Relaxed structures: amorphous SiO2/HfO2 with an oxide layer of 75% Be and 25% Nb

Each slab has the added oxide between SiO2 below and HfO2 above. Learned potentials melted, quenched and relaxed it. DFT then relaxed only its middle, for up to 12 steps.

A slab (Be6Hf24Nb2O107Si24), relaxed in r2SCAN:
163
Lattice="10.5 0 0 0 10.5 0 0 0 28" pbc="T T F"
O 0.8 4.905 5.167
O 2.121 7.28 5.151
O 0.813 2.128 5.512
O 10.127 7.461 5.522
O 3.674 9.359 5.456
O 4.831 1.484 5.56
O 3.021 3.514 5.627
Si 0.868 6.426 5.734
O 6.137 9.443 5.791
Si 1.425 3.586 5.915
O 0.05 10.174 5.925
Si 4.831 10.38 6.034
Si 3.241 7.932 6.122
Si 4.372 2.923 6.316
O 5.405 4.219 6.3
O 4.287 6.705 6.307
O 6.742 6.724 6.543
Si 9.913 8.779 6.475
Si 0.687 0.964 6.662
O 8.355 8.876 6.705
Si 6.857 8.357 6.787
Si 5.452 5.758 6.914
O 2.126 0.716 7.404
O 1.055 6.288 7.353
O 1.073 3.748 7.49
O 2.691 8.242 7.64
O 4.603 10.493 7.627
O 10.264 1.556 7.886
O 4.023 2.496 7.859
O 0.096 8.623 7.937
Si 1.317 7.613 8.243
Si 3.498 0.993 8.257
O 6.269 8.581 8.273
O 5.309 5.519 8.52
Si 0.381 2.865 8.645
O 9.741 3.936 9.239
O 3.303 0.653 9.767
O 1.562 7.56 9.831
Si 6.436 9.021 9.778
O 7.095 10.474 9.781
O 8.107 2.222 9.965
O 1.227 2.51 9.985
Si 5.604 4.811 9.977
O 7.235 4.762 10.066
Si 8.506 3.74 10.275
O 4.916 8.979 10.34
O 5.181 3.265 10.454
Si 8.096 0.816 10.742
O 7.34 8.071 10.718
Si 3.965 10.152 10.833
O 9.541 0.058 10.888
O 2.211 4.678 11.025
O 4.726 5.696 11.03
Si 1.813 8.15 11.327
Si 1.76 3.159 11.392
O 2.695 9.509 11.549
O 4.976 0.707 11.581
Si 4.681 2.362 11.705
O 3.097 2.342 11.812
O 8.898 3.892 11.864
Si 3.303 5.581 11.852
O 0.396 8.52 11.961
O 2.655 7.032 12.106
O 7.551 1.001 12.211
Si 7.607 7.981 12.311
Si 9.952 9.805 12.28
O 8.352 6.542 12.464
Be 6.202 0.845 12.793
O 0.905 2.955 12.757
O 8.628 9.084 12.914
O 5.468 2.439 13.113
O 6.268 8.012 13.169
O 0.155 0.331 13.297
O 3.49 4.902 13.277
Nb 8.34 4.955 13.364
O 5.804 0.062 14.049
O 6.649 4.82 14.11
Nb 1.211 1.652 14.27
O 2.957 2.565 14.737
O 9.318 5.304 14.83
Hf 5.864 8.794 14.94
O 3.913 8.604 14.994
Hf 5.191 1.819 15.113
Hf 3.141 4.564 15.214
Be 3.424 7.193 15.208
O 2.015 0.208 15.254
O 2.065 6.555 15.427
O 4.562 6.134 15.471
O 7.103 1.733 15.645
Si 6.019 5.337 15.596
O 6.934 6.878 15.632
O 0.303 2.052 15.759
O 5.01 3.829 15.77
Be 3.257 9.842 15.783
O 4.471 0.306 16.234
Be 1.177 7.248 16.518
Hf 8.661 6.255 16.697
O 10.135 7.697 16.721
O 6.688 9.383 16.795
O 6.943 4.827 16.908
O 2.277 4.347 17.05
O 2.456 9.254 17.047
Hf 1.213 0.542 17.245
Hf 7.675 0.725 17.195
O 9.678 10.405 17.194
O 10.128 5.016 17.361
Be 1.215 5.33 17.835
Be 4.514 0.645 17.852
O 3.077 1.379 17.98
O 5.848 1.598 18.032
O 1.651 6.859 18.012
O 8.285 2.314 18.201
O 4.696 7.333 18.338
O 8.077 7.391 18.322
O 0.772 2.124 18.459
Hf 6.433 3.504 18.506
Hf 9.662 8.83 18.468
Hf 2.717 3.204 18.635
Hf 6.287 8.461 18.592
Hf 9.804 3.508 18.65
Hf 2.967 8.257 18.655
O 4.557 4.138 18.995
O 0.994 9.685 19.03
O 4.611 9.849 18.982
O 7.961 9.884 19.08
O 1.146 4.544 19.213
O 8.061 4.59 19.188
O 2.811 3.36 20.724
O 6.308 3.362 20.726
O 9.81 3.357 20.728
O 2.81 8.608 20.74
O 6.309 8.61 20.74
O 9.809 8.606 20.738
O 2.811 0.634 20.927
O 6.313 0.634 20.929
O 9.811 0.629 20.932
O 2.81 5.886 20.924
O 6.316 5.886 20.929
O 9.813 5.884 20.925
Hf 1.061 4.772 21.21
Hf 4.561 4.774 21.21
Hf 8.063 4.772 21.213
Hf 1.062 10.02 21.223
Hf 4.561 10.021 21.223
Hf 8.06 10.02 21.225
Hf 2.812 2.111 22.309
Hf 6.312 2.11 22.31
Hf 9.812 2.106 22.312
Hf 2.812 7.353 22.319
Hf 6.313 7.355 22.321
Hf 9.813 7.352 22.319
O 1.062 0.962 22.741
O 4.562 0.963 22.74
O 8.062 0.961 22.745
O 1.064 3.401 22.68
O 4.558 3.402 22.68
O 8.057 3.399 22.682
O 1.061 6.206 22.74
O 4.561 6.207 22.739
O 8.067 6.206 22.743
O 1.062 8.648 22.695
O 4.56 8.648 22.695
O 8.057 8.646 22.696

A slab (Be6Hf24Nb2O107Si24), relaxed in r2SCAN:
163
Lattice="10.5 0 0 0 10.5 0 0 0 28" pbc="T T F"
O 8.537 1.519 5.201
O 7.627 9.33 5.237
O 7.318 6.586 5.303
O 9.685 7.836 5.433
O 0.241 3.421 5.544
O 8.149 4.062 5.476
O 1.026 5.926 5.707
O 5.529 4.662 5.848
Si 7.677 0.293 5.932
Si 9.214 2.897 5.86
Si 8.112 7.9 5.867
Si 7.079 5.138 6.037
O 2.837 4.144 6.095
Si 1.261 4.443 6.345
Si 0.442 7.311 6.286
O 6.146 0.677 6.365
O 1.574 8.473 6.552
Si 4.309 4.074 6.774
O 4.557 2.524 7.086
O 8.451 0.153 7.349
O 9.367 2.627 7.458
O 7.882 7.853 7.488
O 7.405 5.312 7.629
Si 5.653 1.527 7.684
O 10.353 6.924 7.736
O 3.285 7.091 7.849
Si 2.449 8.462 7.935
O 0.984 4.418 7.964
Si 8.473 1.536 8.218
O 4.376 4.827 8.208
O 7.002 2.208 8.288
O 3.362 9.729 8.283
Si 7.291 6.694 8.477
O 5.745 7.101 8.626
Si 4.351 6.326 8.784
O 5.324 0.61 8.945
Si 0.066 7.523 9.235
O 1.46 8.338 9.198
Si 4.031 10.412 9.548
O 9.058 0.871 9.649
Si 0.691 4.627 9.567
O 9.533 8.658 9.761
O 0.102 6.117 10.017
O 7.789 6.479 9.993
O 3.082 1.087 10.124
O 10.242 3.523 10.201
O 3.861 6.685 10.29
O 2.097 4.597 10.386
O 4.45 9.28 10.617
Si 9.476 10.072 10.584
O 8.025 4.188 11.338
Si 3.753 7.976 11.28
Si 7.706 5.779 11.438
O 0.418 10.298 11.353
Be 9.454 3.467 11.46
Si 3.274 1.584 11.661
O 4.822 2.137 11.747
O 2.246 8.353 11.723
O 8.408 9.809 11.779
Si 2.232 4.35 11.988
O 6.156 5.466 12.015
O 7.707 1.831 12.066
O 2.301 2.735 12.164
Nb 6.42 3.072 12.171
Si 1.596 9.725 12.337
O 3.704 4.91 12.358
O 8.693 6.559 12.429
O 2.856 0.274 12.501
O 4.573 7.493 12.594
Si 4.796 5.933 12.913
O 9.767 2.993 12.957
O 1.102 4.869 12.992
Be 8.879 1.788 13.115
Si 7.826 9.887 13.296
O 6.305 10.312 13.393
Be 0.092 4.024 13.774
O 6.338 3.29 13.923
O 1.185 9.482 13.859
Si 8.576 6.953 14.03
O 7.975 8.451 14.036
O 8.76 0.587 14.103
O 4.956 5.617 14.457
O 7.7 5.741 14.621
Be 5.701 0.298 14.659
O 9.953 7.111 14.896
O 4.176 0.319 15.029
O 10.34 4.473 15.276
Hf 2.555 9.57 15.347
Be 0.349 5.943 15.409
Hf 6.276 4.699 15.539
O 3.483 7.946 15.482
O 6.526 1.042 15.813
Hf 8.518 1.074 16.232
O 7.865 3.271 16.434
O 0.981 6.331 16.745
O 0.945 9.231 16.654
O 8.7 9.644 16.733
Hf 4.576 1.008 16.902
O 10.23 2.337 16.949
O 5.203 3.206 16.922
O 6.217 6.241 16.853
O 5.825 9.324 16.928
O 2.737 1.796 17.028
Nb 9.505 4.176 17.134
O 8.923 6.017 17.13
Hf 9.861 7.921 17.067
Hf 4.524 7.665 17.206
O 3.807 5.725 17.318
O 3.395 9.854 17.379
Be 4.292 4.32 17.937
O 7.965 1.078 18.19
Hf 1.456 2.481 18.298
Hf 7.124 9.592 18.33
Hf 6.737 2.767 18.389
Hf 2.076 5.893 18.373
Hf 7.276 6.191 18.53
O 8.309 7.949 18.528
Hf 1.786 9.405 18.5
O 2.854 3.978 18.609
O 0.316 4.314 18.636
O 2.997 7.707 18.622
O 8.175 4.225 18.685
O 5.508 0.979 18.781
O 0.787 0.691 18.93
O 5.793 7.754 18.941
O 0.401 7.873 18.852
O 5.591 4.438 18.962
O 6.827 2.56 20.53
O 6.825 6.064 20.532
O 6.825 9.571 20.529
O 1.58 2.555 20.551
O 1.578 6.06 20.553
O 1.579 9.562 20.552
O 4.298 2.562 20.734
O 9.552 2.557 20.738
O 4.296 6.064 20.73
O 9.553 6.06 20.741
O 4.296 9.563 20.732
O 9.552 9.559 20.736
Hf 0.17 0.808 21.033
Hf 5.415 0.813 21.013
Hf 0.167 4.308 21.035
Hf 5.414 4.313 21.014
Hf 0.168 7.811 21.035
Hf 5.413 7.815 21.011
Hf 2.834 2.559 22.133
Hf 8.075 2.558 22.119
Hf 2.834 6.061 22.133
Hf 8.075 6.061 22.12
Hf 2.834 9.561 22.134
Hf 8.076 9.562 22.117
O 1.539 0.812 22.51
O 6.783 0.817 22.489
O 1.537 4.31 22.51
O 3.982 4.312 22.548
O 6.782 4.315 22.487
O 1.539 7.812 22.51
O 3.983 7.811 22.549
O 6.783 7.82 22.483
O 3.983 0.81 22.55
O 9.225 0.807 22.552
O 9.221 4.308 22.551
O 9.223 7.811 22.553

A slab (Be6Hf24Nb2O107Si24), relaxed in r2SCAN:
163
Lattice="10.5 0 0 0 10.5 0 0 0 28" pbc="T T F"
O 0.289 7.352 5.205
O 8.168 8.371 5.204
O 5.524 9.154 5.335
O 7.539 0.433 5.364
O 8.546 5.795 5.413
O 2.95 8.216 5.41
O 7.878 3.098 5.739
Si 9.219 7.242 5.738
Si 7.068 9.426 5.806
O 3.415 0.221 6.066
O 9.895 1.526 6.133
O 10.325 4.081 6.111
Si 1.636 7.568 6.132
Si 4.06 9.236 6.065
Si 8.265 1.59 6.241
Si 8.732 4.411 6.232
O 1.94 2.366 6.259
Si 0.412 2.685 6.675
O 2.099 6.208 6.905
Si 2.875 1.327 7.11
O 1.203 8.597 7.322
O 9.375 7.399 7.356
O 7.112 9.356 7.438
O 4.313 8.902 7.616
O 7.849 1.303 7.82
O 4.19 2.051 7.756
O 8.316 4.594 7.776
Si 10.303 8.498 8.119
O 9.588 9.929 8.069
O 1.874 0.763 8.3
O 0.317 2.795 8.304
O 5.764 4.244 8.305
O 3.12 4.274 8.33
Si 2.657 5.803 8.379
Si 8.041 10.284 8.405
Si 4.426 3.384 8.658
O 3.954 6.67 8.835
Si 7.203 4.545 8.935
Si 4.249 8.239 9.09
Si 0.981 1.714 9.295
O 1.405 5.822 9.342
O 0.013 8.012 9.661
O 7.09 5.908 9.843
O 5.601 8.652 9.88
O 7.595 3.396 10.023
O 7.642 10.066 9.97
O 10.322 1.057 10.223
O 4.555 3.227 10.248
O 3.082 8.652 10.151
Si 0.385 6.551 10.303
O 2.025 2.331 10.377
O 9.558 5.643 10.395
O 5.451 0.863 10.592
Si 6.107 9.879 10.841
Si 8.17 6.171 11.027
Si 4.978 2.198 11.387
Si 7.647 3.292 11.622
O 8.268 7.622 11.63
O 2.25 10.495 11.626
O 1.044 6.503 11.744
Si 3.146 9.181 11.679
Be 8.393 9.181 11.698
Si 9.972 1.182 11.822
Si 2.221 1.585 11.809
O 8.811 2.286 12.024
O 4.689 9.552 12.102
O 6.229 2.797 12.236
O 7.88 4.895 12.203
O 6.992 9.749 12.236
O 9.57 10.151 12.256
O 3.685 2.019 12.38
O 0.812 1.763 12.595
O 2.632 8.194 12.816
Si 1.36 7.226 13.147
O 0.053 8.089 13.482
Be 8.082 4.918 13.814
Nb 5.728 9.629 13.973
O 1.747 6.205 14.303
Nb 9.965 9.705 14.374
O 9.414 0.979 14.475
O 8.359 3.624 14.515
O 6.264 7.873 14.463
O 6.881 0.11 14.921
O 7.928 6.005 14.857
Be 7.801 7.522 14.904
Be 8.736 2.223 15.044
O 4.271 10.009 14.997
O 4.342 5.89 15.218
Be 2.863 6.262 15.285
O 8.646 8.753 15.334
Be 5.548 6.79 15.354
O 0.997 9.8 15.362
Hf 8.278 4.479 16.447
O 8.202 2.18 16.52
O 10.184 3.546 16.591
O 2.453 6.514 16.807
O 6.002 6.79 16.821
O 2.609 1.315 16.871
O 6.262 4.212 16.889
Hf 7.662 0.149 16.988
Hf 4.356 0.224 17.003
O 5.903 1.468 16.963
O 2.787 4.046 16.974
O 9.653 6.03 16.991
O 9.741 0.426 17.233
Hf 4.532 5.18 17.247
Hf 0.957 4.917 17.301
Hf 1.164 10.367 17.306
O 5.894 9.494 17.532
O 3.047 9.297 17.67
O 8.174 8.807 18.056
Hf 9.673 2.298 18.288
O 0.673 8.666 18.273
Hf 6.365 2.746 18.435
Hf 9.551 7.418 18.448
Hf 2.754 2.571 18.501
O 8.203 3.735 18.494
Hf 2.476 7.617 18.477
Hf 6.374 7.788 18.464
O 4.539 3.715 18.726
O 0.914 3.584 18.759
O 4.372 6.607 18.83
O 1.004 1.111 18.938
O 4.247 1.09 18.936
O 7.8 1.137 18.878
O 0.911 6.257 18.94
O 7.823 6.443 18.985
O 2.638 2.298 20.58
O 6.135 2.295 20.578
O 9.638 2.293 20.578
O 2.631 7.546 20.574
O 6.138 7.544 20.576
O 9.64 7.543 20.576
O 2.636 5.02 20.769
O 6.138 5.018 20.77
O 9.637 5.015 20.765
O 2.638 10.272 20.771
O 6.137 10.268 20.768
O 9.637 10.268 20.767
Hf 0.888 0.888 21.061
Hf 4.388 0.889 21.062
Hf 7.888 0.886 21.061
Hf 0.886 6.138 21.058
Hf 4.387 6.136 21.058
Hf 7.889 6.135 21.059
Hf 2.637 3.552 22.163
Hf 6.137 3.55 22.161
Hf 9.637 3.551 22.16
Hf 2.636 8.8 22.159
Hf 6.137 8.801 22.158
Hf 9.637 8.8 22.159
O 0.887 2.26 22.534
O 4.388 2.261 22.535
O 7.887 2.259 22.53
O 0.887 7.509 22.532
O 4.383 7.511 22.525
O 7.889 7.509 22.528
O 0.885 4.702 22.587
O 4.386 4.702 22.588
O 7.889 4.701 22.588
O 0.886 9.951 22.588
O 4.388 9.951 22.588
O 7.886 9.95 22.587

A slab (Be6Hf24Nb2O107Si24), relaxed in r2SCAN:
163
Lattice="10.5 0 0 0 10.5 0 0 0 28" pbc="T T F"
O 8.62 4.161 5.134
O 5.714 4.137 5.326
O 0.747 5.16 5.292
O 2.702 7.331 5.419
O 5.277 7.773 5.605
O 7.341 6.293 5.743
O 3.892 2.138 5.754
Si 7.195 4.681 5.804
O 3.81 9.864 5.931
Si 10.064 4.243 5.953
O 3.202 4.806 6.042
Si 2.022 5.938 6.008
Si 4.367 3.67 6.176
Si 3.845 8.242 6.173
O 0.061 2.708 6.302
O 7.486 8.92 6.391
Si 6.628 7.547 6.459
O 9.301 0.423 6.572
Si 3.911 0.792 6.712
Si 8.727 9.537 7.223
O 7.202 4.192 7.342
O 9.757 8.275 7.305
Si 9.943 1.676 7.427
O 9.688 4.899 7.405
O 1.394 6.51 7.391
O 2.667 0.768 7.722
O 5.21 1.019 7.707
O 4.679 3.568 7.766
O 3.847 7.892 7.777
O 6.277 7.185 8.026
Si 0.535 7.675 8.111
Si 8.517 4.153 8.262
O 8.979 2.593 8.378
O 1.433 8.998 8.355
O 0.371 0.977 8.558
Si 5.148 2.332 8.694
O 8.257 10.079 8.673
Si 1.675 0.043 8.759
Si 4.896 7.31 8.884
O 6.55 2.322 9.539
O 0.066 7.143 9.525
O 8.127 5.024 9.58
O 4.019 1.991 9.801
O 4.344 6.052 9.761
O 5.113 8.488 9.955
Si 8.212 9.35 10.124
O 7.972 7.746 10.168
O 2.054 0.096 10.333
O 1.892 5.746 10.672
Si 8.196 6.166 10.76
O 6.936 10.349 10.77
Si 6.87 1.564 10.952
Si 3.463 5.535 11.023
Si 0.536 6.589 10.966
Be 5.545 9.421 10.983
O 9.529 9.611 10.999
Si 4.129 2.435 11.35
O 3.907 4.009 11.286
O 9.674 5.836 11.419
O 0.373 1.749 11.631
O 8.243 2.063 11.591
Si 1.694 0.826 11.719
O 5.588 1.929 11.887
O 7.111 6.104 11.938
O 0.729 7.792 12.035
O 2.961 1.724 12.205
O 5.104 9.656 12.42
Si 9.531 1.795 12.556
O 3.618 6.088 12.571
Nb 9.951 9.034 12.832
O 1.436 10.266 12.931
Be 7.187 7.095 13.077
O 8.506 8.018 13.14
O 1.437 4.684 13.173
O 9.296 0.34 13.254
O 9.737 3.059 13.572
Si 2.887 5.201 13.732
O 6.147 7.612 14.134
O 3.732 3.85 14.25
Si 0.367 4.025 14.249
Nb 5.324 9.256 14.168
O 0.406 8.494 14.719
O 3.587 9.219 14.808
O 6.472 4.207 14.868
Hf 1.742 10.088 14.923
Be 2.735 2.738 14.958
O 10.143 5.291 14.998
O 6.405 0.061 15.075
O 2.643 6.119 15.053
Be 5.037 4.08 15.166
O 1.339 3.238 15.267
O 0.181 0.787 15.384
O 3.102 1.304 15.464
Be 7.583 4.665 15.611
Hf 0.643 6.811 15.902
O 4.464 4.28 16.645
O 2.24 7.834 16.694
O 8.611 9.785 16.919
Hf 6.836 0.349 16.987
O 8.069 5.043 16.979
Hf 3.437 6.145 17.112
O 5.08 9.617 17.137
O 1.653 10.295 17.121
Hf 10.122 0.731 17.174
O 1.536 5.329 17.221
Hf 3.601 0.694 17.334
O 5.429 6.563 17.344
O 8.206 1.878 17.439
O 5.427 1.716 17.627
O 10.358 7.611 17.686
Be 6.854 5.891 17.843
O 0.028 2.519 18.017
O 3.028 2.37 18.29
Hf 4.864 3.479 18.414
Hf 8.679 3.659 18.377
Hf 1.741 8.717 18.445
Hf 1.497 3.808 18.454
Hf 8.761 8.569 18.516
O 7.287 7.236 18.602
Hf 5.356 8.248 18.567
O 3.446 7.484 18.749
O 6.707 4.512 18.902
O 6.92 9.837 18.922
O 3.381 4.824 18.957
O 10.231 4.769 19.04
O 10.36 9.944 18.969
O 3.268 10.05 19.021
O 1.583 3.524 20.606
O 5.082 3.529 20.604
O 8.59 3.524 20.606
O 1.587 8.773 20.614
O 5.085 8.777 20.612
O 8.594 8.772 20.615
O 1.582 0.801 20.809
O 5.084 0.803 20.804
O 8.587 0.799 20.808
O 1.585 6.051 20.807
O 5.086 6.055 20.799
O 8.587 6.052 20.804
Hf 3.336 4.941 21.088
Hf 6.835 4.942 21.087
Hf 10.336 4.939 21.092
Hf 3.333 10.189 21.096
Hf 6.834 10.19 21.096
Hf 10.336 10.187 21.1
Hf 1.583 2.278 22.194
Hf 5.083 2.279 22.188
Hf 8.584 2.276 22.192
Hf 1.586 7.524 22.198
Hf 5.088 7.525 22.194
Hf 8.589 7.523 22.197
O 3.334 1.133 22.619
O 6.832 1.132 22.616
O 10.332 1.13 22.622
O 3.333 3.574 22.563
O 6.832 3.572 22.558
O 10.334 3.572 22.568
O 3.339 6.378 22.616
O 6.836 6.379 22.615
O 10.335 6.377 22.62
O 3.334 8.821 22.57
O 6.837 8.821 22.568
O 10.339 8.819 22.577

A slab (Be6Hf24Nb2O107Si24), relaxed in r2SCAN:
163
Lattice="10.5 0 0 0 10.5 0 0 0 28" pbc="T T F"
O 3.919 6.022 5.346
O 6.755 5.609 5.356
O 9.316 6.219 5.363
O 10.026 8.776 5.362
O 8.464 3.611 5.53
O 1.366 6.71 5.529
O 8.96 0.891 5.745
Si 8.218 5.173 5.929
Si 10.4 7.28 5.93
O 2.693 2.35 6.043
Si 5.292 5.45 6.029
O 5.055 3.831 6.097
O 0.951 0.298 6.21
Si 9.948 10.167 6.213
Si 8.991 2.382 6.449
Si 2.692 6.386 6.38
O 4.995 1.237 6.737
Si 4.161 2.634 6.715
O 0.071 2.704 6.722
Si 1.38 1.749 6.808
O 3.12 7.67 7.274
O 5.299 9.043 7.348
O 5.401 6.365 7.396
O 2.547 5.173 7.473
O 8.339 5.241 7.548
O 10.437 7.407 7.561
O 9.418 9.768 7.711
O 8.08 2.36 7.803
Si 5.199 0.071 7.863
Si 4.609 7.704 7.931
O 3.86 3.095 8.237
O 1.715 1.569 8.372
O 6.625 0.3 8.571
Si 9.597 8.398 8.561
O 3.906 0.121 8.842
Si 3.162 4.442 8.801
O 8.208 7.57 8.83
Si 8.342 5.941 8.989
Si 7.314 1.711 9.086
Si 2.587 0.769 9.52
O 6.245 2.896 9.603
O 4.772 7.7 9.552
O 6.949 5.467 9.659
O 4.331 5.182 9.757
O 9.63 5.453 9.784
O 2.015 4.146 9.881
O 10.449 8.449 9.908
O 2.393 7.288 10.226
O 1.916 9.984 10.227
O 8.225 1.327 10.345
Si 6.063 4.334 10.311
Si 3.889 6.742 10.508
O 2.86 1.84 10.702
Si 1.374 8.533 10.651
Si 2.077 3.18 11.209
Si 9.558 5.647 11.407
O 8.531 6.831 11.711
O 0.64 2.803 11.768
O 0.642 5.832 11.82
Si 8.107 0.734 11.886
O 6.013 4.47 11.87
O 8.341 9.664 11.92
O 8.974 4.236 11.979
O 4.207 6.431 12.033
Be 7.957 8.201 12.165
O 1.174 8.359 12.246
O 2.942 3.873 12.392
O 6.628 1.157 12.472
Si 9.853 3.076 12.736
O 9.137 1.63 12.78
Si 0.952 6.925 13.01
O 6.617 7.932 12.971
Be 3.327 5.375 13.052
Hf 6.037 5.987 13.307
O 4.362 9.048 13.59
Be 3.76 3.197 13.657
Be 5.931 9.109 13.691
O 2.36 6.551 13.811
O 10.135 6.769 13.875
Si 6.149 1.315 14.025
O 4.52 1.687 13.964
O 4.387 4.652 14.037
O 10.178 3.721 14.176
O 7.481 5.658 14.625
O 6.39 10.281 14.646
O 6.831 2.503 14.873
Nb 3.473 8.236 14.91
O 5.105 6.761 15.007
O 1.996 9.332 14.983
O 2.898 2.987 15.115
Hf 9.459 5.397 15.149
Be 3.585 1.599 15.229
Be 3.908 4.349 15.545
O 10.224 6.765 16.335
O 4.55 8.804 16.429
O 2.874 0.931 16.468
O 5.254 4.272 16.529
Hf 6.471 6.247 16.47
O 8.055 0.944 16.614
O 0.206 4.308 16.633
O 2.833 4.93 16.593
O 7.238 8.01 16.55
O 0.281 1.111 16.653
O 5.451 1.154 16.779
Hf 1.518 2.729 16.801
Hf 6.8 2.724 16.899
Hf 6.692 9.866 16.926
O 7.979 4.796 16.966
O 2.247 7.946 16.999
Hf 1.532 9.936 16.968
Hf 1.338 6.179 17.272
Nb 9.271 0.799 18.194
O 2.963 2.818 18.214
Hf 4.143 1.069 18.285
Hf 9.482 4.289 18.341
Hf 4.109 4.604 18.278
O 5.473 6.348 18.321
Hf 3.901 8.095 18.335
O 8.272 2.612 18.398
O 2.881 9.909 18.502
O 8.078 9.97 18.518
O 0.228 9.981 18.561
O 0.324 2.773 18.669
O 5.502 2.833 18.705
O 2.96 6.271 18.738
O 5.441 9.747 18.651
O 0.175 5.928 18.807
O 4.323 1.012 20.371
O 9.573 1.017 20.368
O 4.327 4.512 20.371
O 9.576 4.518 20.37
O 4.329 8.018 20.374
O 9.58 8.01 20.372
O 1.598 1.011 20.564
O 6.848 1.013 20.568
O 1.602 4.512 20.566
O 6.852 4.513 20.565
O 1.607 8.011 20.565
O 6.854 8.011 20.567
Hf 0.484 2.763 20.852
Hf 5.733 2.763 20.855
Hf 0.486 6.263 20.855
Hf 5.737 6.262 20.855
Hf 0.487 9.76 20.851
Hf 5.735 9.761 20.856
Hf 3.069 1.011 21.953
Hf 8.319 1.013 21.953
Hf 3.069 4.51 21.955
Hf 8.321 4.513 21.954
Hf 3.073 8.011 21.956
Hf 8.323 8.011 21.955
O 4.361 2.762 22.323
O 9.611 2.765 22.321
O 4.364 6.26 22.324
O 9.615 6.262 22.327
O 4.364 9.763 22.329
O 9.613 9.764 22.319
O 1.92 2.76 22.381
O 7.171 2.764 22.382
O 1.923 6.262 22.385
O 7.174 6.262 22.384
O 1.922 9.76 22.38
O 7.173 9.761 22.381

A slab (Be6Hf24Nb2O107Si24), relaxed in r2SCAN:
163
Lattice="10.5 0 0 0 10.5 0 0 0 28" pbc="T T F"
O 10.09 9.16 5.013
O 9.346 1.275 5.098
O 10.116 6.56 5.083
O 9.196 4.045 5.229
O 2.081 8.043 5.323
Si 0.441 7.893 5.595
O 7.469 5.895 5.763
Si 9.2 10.285 5.789
Si 9.087 5.543 5.874
O 4.703 9.292 5.913
O 7.614 9.796 5.886
Si 9.341 2.633 6.018
O 5.853 1.203 6.08
O 4.55 5.86 6.07
Si 3.198 8.731 6.395
Si 6.062 10.117 6.425
O 5.995 3.833 6.541
Si 6.083 5.442 6.537
O 0.166 2.857 6.92
Si 6.465 2.39 7.023
O 8.076 2.392 6.998
O 2.293 9.936 6.989
O 0.282 7.858 7.236
O 10.027 10.475 7.195
O 1.754 5.787 7.338
Si 3.392 6.002 7.271
O 9.614 5.577 7.451
O 3.493 7.612 7.548
Si 1.002 10.329 7.889
O 6.267 6.156 7.98
Si 0.398 6.431 8.047
O 6.15 9.936 8.041
O 3.85 4.76 8.241
O 1.461 1.271 8.47
O 6.029 2.026 8.54
Si 0.568 2.601 8.462
O 1.543 3.735 9.099
Si 6.456 0.543 9.203
O 0.887 9.366 9.176
O 9.697 2.704 9.36
O 7.77 4.643 9.525
Si 6.759 5.924 9.51
Si 2.95 4.396 9.574
O 0.229 6.445 9.615
O 7.943 0.033 9.798
O 7.687 7.066 10.203
Si 8.632 3.504 10.29
O 2.623 5.85 10.294
O 5.409 5.94 10.437
O 5.642 0.672 10.617
O 3.676 3.397 10.619
O 7.424 2.554 10.751
Si 1.018 9.522 10.765
Si 1.258 6.511 10.878
O 2.45 10.094 11.182
Si 8.611 10.179 11.259
O 10.219 10.408 11.258
O 1.081 8.025 11.406
Si 6.554 1.578 11.637
O 9.382 3.904 11.668
Si 7.85 7.255 11.82
O 8.436 8.739 11.922
Si 5.016 6.483 11.955
O 0.809 5.605 12.099
O 3.909 7.679 12.144
O 7.705 0.593 12.339
Nb 3.678 2.922 12.502
O 6.41 7.111 12.527
O 8.844 6.253 12.593
O 3.363 1.199 12.721
Si 9.917 5.042 12.681
O 4.655 5.118 12.77
Nb 3.475 9.549 12.751
O 5.784 2.213 12.877
O 2.019 3.468 13.044
O 5.191 9.973 13.151
Be 5.244 4.499 14.046
O 10.297 4.587 14.201
O 2.444 9.586 14.276
Hf 6.555 0.493 14.359
O 4.056 3.491 14.532
O 6.606 4.552 14.668
O 8.291 1.254 15.031
O 1.154 1.49 14.985
O 6.878 9.17 14.989
Hf 1.839 3.429 15.051
Be 0.258 5.699 15.185
Be 1.777 0.038 15.413
O 5.079 1.182 15.582
O 1.772 5.462 15.659
O 10.024 6.907 15.664
O 4.418 7.45 15.778
Be 4.514 2.717 15.866
Hf 9.887 1.461 16.07
Be 4.331 0.035 16.332
Si 6.786 4.584 16.253
O 0.245 10.04 16.276
Hf 6.251 8.026 16.405
O 2.814 0.112 16.721
O 3.004 2.865 16.698
O 0.332 3.275 16.666
Hf 2.895 6.756 16.72
O 5.446 3.706 16.777
O 6.808 6.112 16.792
Hf 10.026 8.296 16.914
O 7.986 3.69 16.952
O 5.188 9.597 17.231
O 8.117 8.732 17.372
Be 2.935 1.516 17.525
O 1.493 8.015 17.575
O 9.138 1.143 17.948
O 3.781 5.655 17.981
O 1.508 1.347 18.43
O 4.235 1.685 18.448
Hf 1.064 3.235 18.544
Hf 4.556 3.891 18.605
Hf 8.017 2.793 18.699
Hf 1.506 9.85 18.679
O 6.839 1.072 18.967
Hf 8.176 10.025 18.953
O 10.102 9.154 19.15
Hf 5.027 10.466 19.061
O 9.825 3.458 19.401
O 2.762 3.672 19.445
O 6.398 3.72 19.408
O 3.206 9.338 19.395
O 6.494 9.048 19.479
O 1.223 5.017 21.077
O 4.739 5.013 21.079
O 8.227 5.019 21.08
O 1.228 10.269 21.08
O 4.739 10.264 21.084
O 8.239 10.268 21.082
O 1.228 2.493 21.27
O 4.731 2.487 21.268
O 8.229 2.492 21.273
O 1.234 7.743 21.266
O 4.736 7.74 21.272
O 8.235 7.742 21.277
Hf 2.98 3.607 21.558
Hf 6.48 3.611 21.563
Hf 9.977 3.611 21.561
Hf 2.985 8.859 21.563
Hf 6.487 8.859 21.566
Hf 9.984 8.863 21.564
Hf 1.229 1.026 22.662
Hf 4.732 1.026 22.663
Hf 8.231 1.026 22.663
Hf 1.23 6.277 22.657
Hf 4.733 6.273 22.66
Hf 8.233 6.274 22.664
O 2.981 4.984 23.022
O 6.482 4.984 23.036
O 9.978 4.985 23.032
O 2.981 10.234 23.031
O 6.488 10.235 23.035
O 9.984 10.235 23.037
O 2.98 2.175 23.088
O 6.477 2.177 23.092
O 9.979 2.178 23.09
O 2.981 7.424 23.088
O 6.481 7.425 23.094
O 9.987 7.426 23.09
